Relaxed structures from a DFT study of interstitial O near the interface of amorphous Al2O3 on amorphous InGa3Zn2O8

They can include metastable forms and reference structures, such as a clean host or a free molecule. Learned potentials proposed many of the starting structures, and made any amorphous part.

A periodic cell (Al52Ga30In10O159Zn20), relaxed in r2SCAN:
271
Lattice="11 0 0 0 11 0 0 0 25.3497" pbc="T T T"
Ga 8.366 3.669 0.025
O 7.884 9.355 0.211
In 2.556 3.936 0.337
O 0.327 9.965 0.272
O 9.11 5.4 0.625
Zn 7.492 0.277 0.69
Zn 3.62 0.757 0.668
O 5.665 7.176 0.739
Ga 9.607 9.134 0.933
Ga 5.725 5.245 1.043
Ga 3.511 7.307 0.987
O 3.775 5.447 1.124
O 5.806 3.208 1.185
O 1.577 7.786 1.211
In 0.076 6.267 1.296
O 8.965 2.877 1.581
Zn 10.904 2.961 1.623
O 8.001 5.478 1.623
O 0.349 1.073 1.708
O 2.977 2.368 1.661
O 3.321 10.2 1.733
Zn 1.48 9.78 1.873
O 8.971 10.567 2.137
O 6.25 0.393 2.188
O 0.626 4.543 2.413
O 9.86 7.789 2.358
Ga 6.014 2.138 2.623
O 3.922 7.876 2.764
O 5.893 5.536 2.932
Ga 10.289 0.451 3.092
Zn 8.462 3.914 3.115
Zn 8.384 6.668 3.203
O 7.182 8.114 3.202
Ga 2.772 2.07 3.435
Ga 5.578 7.316 3.368
Ga 3.821 9.932 3.463
In 7.23 10.115 3.531
O 0.378 9.896 3.557
O 7.28 2.533 3.904
O 4.615 2.561 3.869
Zn 4.649 4.582 3.936
O 0.955 6.778 3.888
Ga 10.76 8.161 3.974
O 2.805 0.41 4.121
Ga 1.205 4.864 4.131
O 10.04 1.827 4.305
Zn 2.803 7.188 4.326
O 8.726 5.266 4.441
O 5.355 9.872 4.458
O 1.73 3.003 4.585
O 3.043 5.261 4.742
O 2.886 8.983 5.032
O 8.595 10.735 4.97
Zn 1.547 10.438 5.128
Ga 8.314 1.604 5.165
O 5.053 7.293 5.185
Ga 5.428 2.489 5.584
O 9.995 8.041 5.612
O 5.858 4.284 5.665
Zn 10.71 2.907 5.84
O 0.486 4.724 5.878
Ga 4.53 8.917 6.002
O 6.633 1.212 6.089
In 7.774 4.972 6.315
Zn 4.773 5.892 6.406
O 8.756 2.893 6.502
In 2.405 3.892 6.572
Zn 10.699 6.367 6.599
In 9.112 9.624 6.699
O 0.509 10.322 6.688
O 3.999 2.45 6.764
O 4.491 10.499 7.035
O 7.074 9.219 7.233
Ga 6.282 10.86 7.327
O 0.942 2.452 7.453
O 9.162 5.809 7.542
O 1.317 7.081 7.46
O 6.276 6.076 7.649
Zn 1.505 0.582 7.794
O 3.63 5.12 7.77
O 4.169 8.1 7.82
Ga 0.836 8.771 7.761
O 8.886 0.285 8.092
Ga 4.442 1.94 8.471
In 8.034 2.217 8.461
O 10.099 8.865 8.477
O 6.123 1.17 8.693
Zn 2.869 6.742 8.701
Ga 3.84 9.828 8.732
In 6.164 7.868 8.788
Ga 5.418 4.866 8.923
O 1.985 9.621 8.87
O 3.144 0.782 8.957
O 7.109 4.021 8.97
Ga 0.353 2.749 9.218
Zn 8.774 5.125 9.279
O 9.627 3.232 9.529
O 4.515 3.32 9.68
O 5.455 9.705 9.688
O 0.235 0.904 9.756
O 1.619 3.965 9.806
Ga 9.593 10.932 9.795
Ga 9.491 7.915 9.917
O 4.855 6.323 9.973
O 7.762 7.356 10.001
Zn 1.888 0.083 10.404
O 10.033 6.24 10.416
Zn 6.304 0.233 10.564
O 8.2 0.99 10.574
O 2.073 6.967 10.591
Ga 3.083 3.359 10.824
O 9.815 9.477 10.998
In 0.757 5.421 11.154
O 2.986 9.815 11.302
O 2.461 1.778 11.556
In 9.143 2.566 11.662
Zn 7.885 6.304 11.736
Ga 4.475 6.362 11.776
Ga 2.21 8.296 11.893
O 10.991 3.527 11.973
O 3.526 4.69 12.043
O 5.321 1.022 12.052
O 8.217 4.44 12.137
O 6.116 6.868 12.432
Zn 3.688 0.158 12.52
O 10.306 1.077 12.837
Ga 1.088 1.551 12.824
Ga 9.876 9.099 12.848
O 3.518 7.475 12.963
O 8.536 7.82 12.975
O 0.657 8.329 13.002
O 0.639 5.639 13.276
Ga 6.192 1.851 13.4
O 1.98 0.054 13.501
Ga 6.775 8.223 13.542
O 8.037 2.103 13.623
O 5.994 3.664 13.661
Al 0.074 4.048 13.689
Zn 4.117 4.125 13.758
Al 7.834 4.073 13.827
O 6.597 10.02 13.766
O 1.306 2.851 14.074
Al 0.73 7.05 14.271
O 9.74 10.011 14.44
Ga 9.464 0.929 14.592
O 9.565 4.016 14.592
O 7.524 5.585 14.79
Al 3.776 7.49 14.813
O 4.239 5.693 15.005
O 5.538 1.342 15.108
O 5.806 7.599 15.089
O 3.41 9.294 15.074
Al 2.038 10.457 15.139
O 2.125 6.78 15.254
O 10.37 7.263 15.333
Al 6.508 10.827 15.303
O 3.325 3.417 15.494
Al 5.908 5.772 15.623
Al 8.81 6.472 15.725
Al 1.486 2.499 15.844
O 8.099 0.352 15.908
O 10.577 1.89 15.893
Al 2.587 5.119 15.871
Al 9.991 8.976 15.946
O 2.327 0.944 16.028
O 0.72 9.632 16.039
O 0.888 4.271 16.118
O 8.31 8.197 16.08
Al 4.83 2.681 16.154
Al 9.892 3.561 16.395
O 5.87 4.104 16.476
O 5.79 9.791 16.508
Al 6.64 8.198 16.73
Al 4.122 9.354 16.719
O 8.175 2.849 16.935
O 9.063 5.167 16.928
O 4.124 7.641 16.988
O 6.758 6.352 17.176
Al 7.401 4.395 17.354
Al 8.065 1.192 17.476
O 4.391 1.912 17.638
O 2.729 5.306 17.609
O 2.957 10.177 17.626
O 1.636 2.513 17.798
Al 1.21 9.596 17.776
Al 2.763 0.999 17.909
Al 2.976 6.975 18.144
O 10.285 9.089 18.114
O 10.391 3.443 18.233
Al 1.284 4.334 18.227
O 1.5 7.934 18.244
O 6.638 0.588 18.326
O 9.461 0.796 18.488
O 6.966 8.523 18.452
O 0.987 0.182 18.593
Al 0.024 1.788 18.559
O 0.219 5.711 18.599
Al 7.359 6.823 18.924
Al 9.576 5.032 18.987
Al 10.858 7.41 18.982
O 7.626 4.726 19.082
O 9.097 6.836 19.112
Al 5.217 1.509 19.178
Al 9.565 10.229 19.35
Al 6.487 10.028 19.384
O 4.831 9.313 19.624
O 3.494 0.891 19.653
O 3.59 6.797 19.764
O 2.005 4.232 19.996
O 6.042 2.86 20.095
O 6.069 6.404 20.061
O 8.07 10.057 20.234
O 0.566 1.873 20.273
Al 1.099 0.123 20.482
Al 6.231 4.66 20.476
O 5.785 0.4 20.603
Al 5.02 7.798 20.621
O 2.21 9.706 20.581
O 9.873 4.697 20.745
O 0.286 7.456 20.708
Al 3.894 10.425 20.675
Al 3.056 5.467 20.764
O 10.55 10.295 20.779
Al 1.46 3.029 21.19
O 4.484 4.575 21.341
Al 6.623 1.743 21.432
Al 1.855 8.123 21.537
Al 0.21 5.784 21.594
O 6.38 8.527 21.581
O 8.322 2.198 21.846
O 1.978 6.255 21.902
O 3.726 8.214 21.877
Al 7.738 9.5 21.893
Al 8.87 3.96 22.006
O 7.288 4.809 21.976
O 2.832 2.39 22.159
O 1.135 0.354 22.278
O 0.682 4.026 22.371
O 4.032 10.9 22.497
Al 4.239 3.354 22.598
Al 10.751 10.136 22.594
O 9.231 8.991 22.726
O 7.21 0.032 22.849
O 5.729 2.416 22.806
Al 2.602 0.819 23.024
O 10.171 6 23.014
O 0.95 8.806 23.052
Al 8.546 1.282 23.398
Al 6.696 5.713 23.405
O 5.136 6.372 23.404
Al 4.33 7.884 23.47
Al 5.486 10.774 23.541
Al 9.412 7.431 23.614
O 9.343 3.616 23.734
O 10.053 0.454 23.839
Al 0.056 4.176 23.983
O 7.709 7.058 24.014
O 5.504 9.109 24.141
O 4.099 3.441 24.353
O 3.012 8.008 24.641
O 2.18 0.667 24.692
Al 5.758 2.63 24.728
O 6.71 4.46 24.716
O 7.62 1.874 24.814
Al 1.187 8.425 24.802
O 5.228 0.866 24.909
O 0.512 2.72 25.024
O 1.017 5.241 25.037
Al 6.703 8.149 25.047
O 10.379 7.773 25.066
Al 0.457 0.85 25.188

A periodic cell (Al52Ga30In10O159Zn20, charge -1, net moment 1 μB), relaxed in r2SCAN:
271
Lattice="11 0 0 0 11 0 0 0 25.3497" pbc="T T T"
O 9.922 4.67 0.245
O 7.876 9.328 0.207
In 2.679 3.979 0.278
O 0.344 9.989 0.301
Ga 8.145 4.001 0.446
Zn 7.393 0.262 0.532
Zn 3.686 0.782 0.643
O 5.58 7.33 0.758
Ga 9.599 9.113 0.935
Ga 3.572 7.376 1.001
O 5.969 3.3 1.18
O 3.828 5.494 1.203
In 0.185 6.226 1.222
O 1.617 7.812 1.204
Zn 10.725 3.118 1.324
Ga 5.748 5.432 1.27
O 7.641 5.549 1.357
O 0.224 1.249 1.626
O 3.038 2.388 1.624
O 3.326 10.229 1.714
O 8.847 2.888 1.805
Zn 1.504 9.727 1.883
O 8.982 10.534 2.137
O 6.297 0.442 2.175
O 9.827 7.688 2.291
O 0.611 4.519 2.412
Ga 6.083 2.193 2.609
O 3.887 7.936 2.845
Zn 8.211 6.469 2.949
Ga 10.256 0.517 3.028
O 5.792 5.699 3.151
O 7.232 8.078 3.344
Ga 2.788 2.092 3.392
Zn 8.695 3.712 3.473
O 0.324 9.906 3.499
Ga 3.798 9.941 3.46
In 7.247 10.108 3.47
Ga 5.545 7.484 3.589
O 4.626 2.589 3.844
O 0.923 6.788 3.893
Ga 10.663 8.128 3.912
Zn 4.584 4.592 3.99
O 2.768 0.422 4.082
O 7.203 2.495 4.066
Ga 1.179 4.861 4.116
O 9.961 1.858 4.308
O 8.711 5.297 4.444
Zn 2.739 7.228 4.386
O 5.348 9.813 4.43
O 1.744 3.002 4.568
O 2.993 5.291 4.798
O 8.561 10.699 4.99
O 2.833 9.031 5.096
Zn 1.469 10.457 5.07
Ga 8.281 1.523 5.279
O 4.968 7.35 5.349
Ga 5.483 2.479 5.553
O 10.01 8.051 5.604
O 5.84 4.29 5.724
Zn 10.692 2.893 5.874
O 0.456 4.702 5.865
Ga 4.45 8.971 6.085
O 6.619 1.184 6.202
In 7.742 5.008 6.327
O 8.754 2.878 6.54
In 2.406 3.879 6.546
Zn 4.737 5.867 6.46
Zn 10.685 6.364 6.558
O 4.017 2.447 6.733
In 9.062 9.575 6.701
O 0.461 10.356 6.656
O 4.491 10.515 7.111
O 7.048 9.181 7.284
O 0.945 2.438 7.447
O 1.297 7.095 7.427
O 9.154 5.82 7.537
Ga 6.291 10.832 7.452
O 6.25 6.074 7.688
Ga 0.809 8.789 7.698
Zn 1.528 0.563 7.76
O 3.58 5.109 7.807
O 4.112 8.125 7.934
O 8.813 0.261 8.109
Ga 4.433 1.944 8.447
In 8.016 2.225 8.504
O 10.085 8.855 8.46
Zn 2.81 6.737 8.706
O 6.106 1.192 8.762
In 6.13 7.858 8.835
O 1.928 9.674 8.82
Ga 3.811 9.837 8.828
O 3.131 0.802 8.969
O 7.111 4.032 9.006
Ga 5.413 4.857 8.96
Ga 0.351 2.738 9.206
Zn 8.775 5.13 9.28
O 9.638 3.247 9.542
O 4.502 3.313 9.677
O 5.482 9.734 9.711
O 0.195 0.911 9.766
O 1.599 3.946 9.831
Ga 9.565 10.934 9.801
Ga 9.491 7.909 9.905
O 4.869 6.308 10.014
O 7.761 7.357 10.011
Zn 1.841 0.083 10.384
O 10.029 6.237 10.419
Zn 6.315 0.261 10.603
O 8.206 1.017 10.596
O 2.041 6.944 10.588
Ga 3.073 3.339 10.826
O 9.806 9.473 10.988
In 0.727 5.388 11.192
O 2.99 9.793 11.219
O 2.459 1.738 11.529
In 9.185 2.584 11.686
Zn 7.889 6.301 11.734
Ga 4.483 6.341 11.808
Ga 2.211 8.282 11.868
O 5.313 1.018 12.082
O 0.007 3.532 12.07
O 8.197 4.433 12.12
O 3.536 4.665 12.05
O 6.124 6.864 12.45
Zn 3.677 0.137 12.482
O 10.307 1.026 12.813
Ga 1.082 1.502 12.794
Ga 9.882 9.102 12.839
O 3.522 7.487 12.957
O 8.548 7.815 12.977
O 0.661 8.331 12.981
O 0.696 5.642 13.29
Ga 6.207 1.835 13.422
O 1.989 10.992 13.473
O 8.052 2.087 13.622
Ga 6.79 8.218 13.552
O 6.005 3.648 13.673
Al 0.192 4.054 13.845
Zn 4.121 4.085 13.759
Al 7.848 4.069 13.815
O 6.613 10.014 13.779
O 1.411 2.766 14.02
Al 0.752 7.066 14.263
O 9.745 10.002 14.437
Ga 9.47 0.918 14.58
O 9.561 4.01 14.569
O 7.529 5.58 14.778
Al 3.793 7.498 14.819
O 4.24 5.687 14.981
O 5.556 1.33 15.128
O 5.816 7.587 15.093
O 3.448 9.296 15.089
Al 2.069 10.444 15.133
O 2.141 6.814 15.257
O 10.386 7.265 15.319
Al 6.521 10.812 15.323
O 3.344 3.413 15.504
Al 5.911 5.759 15.611
Al 8.827 6.465 15.698
Al 1.53 2.497 15.798
O 0.871 4.29 15.818
Al 2.575 5.126 15.824
O 8.116 0.343 15.91
O 10.598 1.898 15.85
Al 10.004 8.974 15.941
O 2.344 0.938 16.015
O 0.735 9.629 16.025
O 8.324 8.186 16.067
Al 4.844 2.673 16.163
Al 9.88 3.55 16.357
O 5.878 4.098 16.474
O 5.807 9.763 16.518
Al 6.663 8.175 16.73
Al 4.14 9.334 16.756
O 8.188 2.847 16.911
O 9.084 5.168 16.904
O 4.118 7.612 16.979
O 6.777 6.33 17.164
Al 7.417 4.398 17.336
Al 8.065 1.193 17.474
O 4.394 1.902 17.639
O 2.678 5.285 17.567
O 2.953 10.179 17.61
O 1.651 2.569 17.741
Al 1.213 9.607 17.766
Al 2.767 1.003 17.894
Al 2.955 6.954 18.125
O 10.297 9.111 18.105
O 10.432 3.468 18.18
O 1.502 7.945 18.24
O 6.646 0.572 18.307
Al 1.328 4.331 18.341
O 6.986 8.489 18.448
O 9.485 0.83 18.464
Al 0.04 1.812 18.538
O 1.003 0.22 18.559
O 0.251 5.723 18.57
Al 9.606 5.042 18.946
Al 7.372 6.796 18.93
Al 10.869 7.418 18.985
O 7.672 4.694 19.062
O 9.115 6.831 19.089
Al 5.222 1.489 19.177
Al 9.582 10.268 19.337
Al 6.483 9.976 19.385
O 4.793 9.273 19.526
O 3.452 0.89 19.643
O 3.587 6.76 19.731
O 2.039 4.243 20.035
O 6.043 6.335 19.996
O 6.059 2.792 20.105
O 0.599 1.925 20.25
O 8.087 10.111 20.197
Al 6.236 4.592 20.448
Al 1.145 0.162 20.455
O 5.713 0.321 20.537
Al 5.028 7.769 20.542
O 2.215 9.71 20.558
Al 3.917 10.406 20.642
O 9.956 4.697 20.695
O 0.289 7.456 20.711
Al 3.094 5.478 20.807
O 10.584 10.332 20.751
Al 1.46 3.055 21.255
O 4.513 4.56 21.356
O 6.449 8.506 21.386
Al 6.673 1.542 21.481
Al 1.866 8.154 21.525
Al 0.264 5.781 21.617
O 8.344 2.121 21.722
Al 8.872 3.881 21.824
O 3.774 8.227 21.829
O 7.343 4.818 21.87
O 2.022 6.324 21.899
Al 7.729 9.539 21.858
O 1.155 0.393 22.245
O 2.856 2.393 22.164
O 0.794 4.132 22.421
O 4.02 10.888 22.485
Al 4.296 3.309 22.588
Al 10.752 10.194 22.574
O 7.08 0.018 22.695
O 9.23 9.032 22.708
O 5.752 2.34 22.767
Al 2.619 0.824 23.007
O 10.223 6.016 23.044
O 0.954 8.852 23.041
Al 6.756 5.669 23.345
O 9.498 3.426 23.413
O 5.217 6.402 23.391
Al 4.347 7.881 23.438
Al 8.881 1.746 23.459
Al 5.488 10.787 23.505
Al 9.436 7.466 23.585
O 10.139 0.52 23.838
Al 10.972 4.361 24.025
O 7.752 7.03 24.003
O 5.546 9.102 24.05
O 4.207 3.418 24.342
O 6.835 4.322 24.483
O 3.039 8.046 24.62
O 2.213 0.674 24.682
Al 5.923 2.658 24.659
O 7.729 1.883 24.82
Al 1.22 8.443 24.784
O 5.327 0.857 24.922
O 1.279 5.334 24.944
O 0.624 2.751 24.96
Al 6.699 8.129 25
O 10.401 7.775 25.055
Al 0.488 0.854 25.165

A periodic cell (Al52Ga30In10O159Zn20, charge -1, net moment 1 μB), relaxed in r2SCAN:
271
Lattice="11 0 0 0 11 0 0 0 25.3497" pbc="T T T"
O 9.799 4.906 0.237
O 7.873 9.368 0.21
Ga 8.268 3.829 0.329
In 2.569 3.927 0.279
O 0.346 10.001 0.278
Zn 7.383 0.289 0.539
Zn 3.677 0.777 0.658
O 5.635 7.224 0.711
Ga 9.615 9.149 0.925
Ga 3.536 7.315 0.971
Ga 5.731 5.288 1.052
O 3.801 5.45 1.11
O 5.887 3.223 1.184
In 0.156 6.243 1.218
O 1.602 7.818 1.203
Zn 10.831 3.061 1.539
O 7.737 5.355 1.545
O 3.044 2.382 1.64
O 0.373 1.147 1.718
O 3.349 10.217 1.721
O 8.903 2.799 1.766
Zn 1.506 9.787 1.869
O 6.294 0.4 2.166
O 9.012 10.528 2.157
O 9.852 7.712 2.309
O 0.712 4.551 2.394
Ga 6.051 2.138 2.618
O 3.923 7.888 2.778
O 5.832 5.576 2.971
Zn 8.331 6.54 2.998
Ga 10.307 0.482 3.056
O 7.214 8.067 3.214
Zn 8.554 3.776 3.323
Ga 2.775 2.063 3.398
Ga 5.576 7.359 3.428
O 0.369 9.876 3.534
Ga 3.836 9.938 3.457
In 7.272 10.087 3.467
O 4.625 2.547 3.858
Zn 4.627 4.551 3.935
O 0.958 6.785 3.915
Ga 10.717 8.132 3.931
O 7.211 2.469 4.037
O 2.793 0.404 4.101
Ga 1.226 4.869 4.119
O 10.014 1.794 4.346
Zn 2.793 7.21 4.334
O 8.707 5.276 4.424
O 5.386 9.859 4.43
O 1.756 3 4.573
O 3.054 5.277 4.763
O 8.55 10.682 5.005
O 2.91 8.998 5.052
Zn 1.528 10.412 5.096
O 5.071 7.31 5.233
Ga 8.317 1.529 5.251
Ga 5.501 2.475 5.553
O 10.003 8.025 5.599
O 5.86 4.293 5.668
Zn 10.713 2.904 5.846
O 0.493 4.71 5.862
Ga 4.555 8.937 6.013
O 6.664 1.218 6.225
In 7.762 4.987 6.318
Zn 4.758 5.882 6.412
O 8.775 2.888 6.526
In 2.43 3.866 6.544
Zn 10.705 6.356 6.57
O 4.044 2.446 6.738
In 9.084 9.563 6.704
O 0.509 10.315 6.676
O 4.524 10.493 7.06
O 7.06 9.172 7.267
O 0.954 2.444 7.446
O 1.316 7.069 7.449
Ga 6.314 10.831 7.426
O 9.167 5.805 7.534
O 6.263 6.06 7.663
Ga 0.835 8.76 7.738
Zn 1.512 0.568 7.764
O 3.618 5.105 7.778
O 4.158 8.092 7.848
O 8.829 0.248 8.111
Ga 4.44 1.926 8.449
In 8.017 2.212 8.478
O 10.1 8.832 8.462
Zn 2.848 6.726 8.705
Ga 3.835 9.811 8.743
O 6.108 1.165 8.765
In 6.144 7.843 8.814
O 3.132 0.771 8.93
Ga 5.404 4.847 8.928
O 1.975 9.602 8.866
O 7.106 4.017 8.984
Ga 0.352 2.733 9.203
Zn 8.775 5.118 9.275
O 9.634 3.228 9.541
O 0.217 0.89 9.742
O 4.496 3.302 9.671
O 5.461 9.703 9.698
O 1.599 3.943 9.832
Ga 9.569 10.937 9.812
Ga 9.493 7.898 9.909
O 4.854 6.301 9.99
O 7.763 7.339 10.004
Zn 1.874 0.06 10.377
O 10.034 6.226 10.418
Zn 6.296 0.239 10.599
O 8.199 1.006 10.598
O 2.067 6.931 10.604
Ga 3.073 3.333 10.826
O 9.801 9.465 10.988
In 0.734 5.385 11.196
O 2.982 9.796 11.284
O 2.452 1.734 11.524
In 9.169 2.584 11.684
Zn 7.87 6.3 11.735
Ga 4.459 6.346 11.789
Ga 2.202 8.279 11.883
O 3.532 4.661 12.048
O 5.306 1.012 12.084
O 10.995 3.531 12.072
O 8.183 4.434 12.124
O 6.102 6.872 12.435
Zn 3.669 0.139 12.517
O 10.295 1.03 12.812
Ga 1.071 1.51 12.792
Ga 9.868 9.098 12.84
O 3.508 7.473 12.971
O 8.527 7.818 12.977
O 0.645 8.326 12.99
O 0.687 5.64 13.296
Ga 6.194 1.839 13.422
O 1.972 0.014 13.499
Ga 6.766 8.219 13.549
O 8.039 2.091 13.627
O 5.992 3.651 13.68
Al 0.175 4.055 13.847
Zn 4.109 4.099 13.767
Al 7.834 4.074 13.821
O 6.594 10.015 13.784
O 1.395 2.771 14.027
Al 0.737 7.062 14.271
O 9.729 10.005 14.435
Ga 9.457 0.923 14.581
O 9.546 4.017 14.577
O 7.513 5.586 14.785
Al 3.776 7.5 14.825
O 4.224 5.691 14.999
O 5.541 1.335 15.132
O 5.8 7.592 15.097
O 3.424 9.299 15.099
Al 2.048 10.454 15.151
O 2.124 6.817 15.271
O 10.368 7.269 15.323
Al 6.505 10.817 15.326
O 3.328 3.418 15.513
Al 5.897 5.766 15.621
Al 8.809 6.471 15.708
Al 1.516 2.503 15.807
O 0.855 4.293 15.833
Al 2.56 5.129 15.842
O 8.102 0.347 15.916
O 10.581 1.902 15.856
Al 9.988 8.98 15.939
O 2.33 0.946 16.036
O 0.712 9.642 16.044
O 8.31 8.193 16.082
Al 4.83 2.678 16.17
Al 9.865 3.555 16.367
O 5.864 4.104 16.482
O 5.789 9.773 16.524
Al 6.645 8.185 16.74
Al 4.121 9.342 16.761
O 8.171 2.851 16.926
O 9.061 5.172 16.915
O 4.109 7.621 16.995
O 6.756 6.34 17.175
Al 7.397 4.4 17.351
Al 8.053 1.195 17.481
O 2.663 5.291 17.586
O 2.94 10.186 17.626
O 4.385 1.915 17.653
O 1.635 2.578 17.758
Al 1.197 9.616 17.786
Al 2.755 1.013 17.91
Al 2.945 6.962 18.139
O 10.289 9.117 18.134
O 10.413 3.474 18.191
O 1.492 7.95 18.248
O 6.631 0.582 18.321
Al 1.305 4.339 18.356
O 9.47 0.833 18.476
O 6.966 8.503 18.46
O 0.991 0.23 18.578
Al 0.024 1.82 18.553
O 0.227 5.731 18.572
Al 7.355 6.808 18.938
Al 9.584 5.052 18.953
Al 10.854 7.426 18.992
O 7.643 4.711 19.077
O 9.097 6.841 19.097
Al 5.212 1.504 19.194
Al 6.469 9.997 19.396
Al 9.57 10.274 19.357
O 4.786 9.292 19.553
O 3.451 0.902 19.657
O 3.577 6.772 19.749
O 6.044 6.362 20.035
O 6.05 2.811 20.126
O 1.992 4.263 20.065
O 8.071 10.116 20.212
O 0.576 1.935 20.265
Al 1.119 0.175 20.477
Al 6.219 4.613 20.475
O 5.716 0.347 20.564
Al 5.016 7.79 20.572
O 2.193 9.728 20.57
O 9.921 4.706 20.701
O 0.282 7.462 20.714
Al 3.896 10.419 20.659
Al 3.069 5.49 20.818
O 10.56 10.35 20.778
Al 1.413 3.07 21.284
O 4.489 4.566 21.35
O 6.418 8.543 21.442
Al 6.661 1.589 21.495
Al 1.841 8.163 21.537
Al 0.235 5.788 21.628
O 8.345 2.159 21.739
O 3.744 8.254 21.839
Al 8.863 3.927 21.873
O 7.309 4.819 21.93
O 1.997 6.319 21.923
Al 7.718 9.568 21.877
O 2.826 2.42 22.176
O 1.136 0.412 22.267
O 0.69 4.114 22.45
O 4.008 10.917 22.497
Al 4.268 3.334 22.598
Al 10.737 10.213 22.604
O 7.088 0.062 22.733
O 9.212 9.056 22.729
O 5.752 2.4 22.795
Al 2.602 0.85 23.026
O 10.158 6.036 23.011
O 0.941 8.863 23.046
O 5.175 6.409 23.338
Al 6.725 5.713 23.37
Al 4.331 7.897 23.439
Al 8.841 1.737 23.461
O 9.374 3.47 23.525
Al 5.476 10.791 23.511
Al 9.415 7.482 23.595
O 10.11 0.547 23.861
O 7.729 7.059 24.023
Al 10.904 4.372 24.086
O 5.523 9.115 24.08
O 4.152 3.418 24.353
O 3.027 8.043 24.62
O 2.212 0.701 24.7
Al 5.84 2.659 24.697
O 6.715 4.462 24.657
O 7.688 1.963 24.831
Al 1.202 8.461 24.792
O 5.319 0.857 24.925
O 1.223 5.351 24.933
O 0.544 2.788 25.028
Al 6.698 8.164 25.018
O 10.381 7.808 25.051
Al 0.496 0.915 25.207
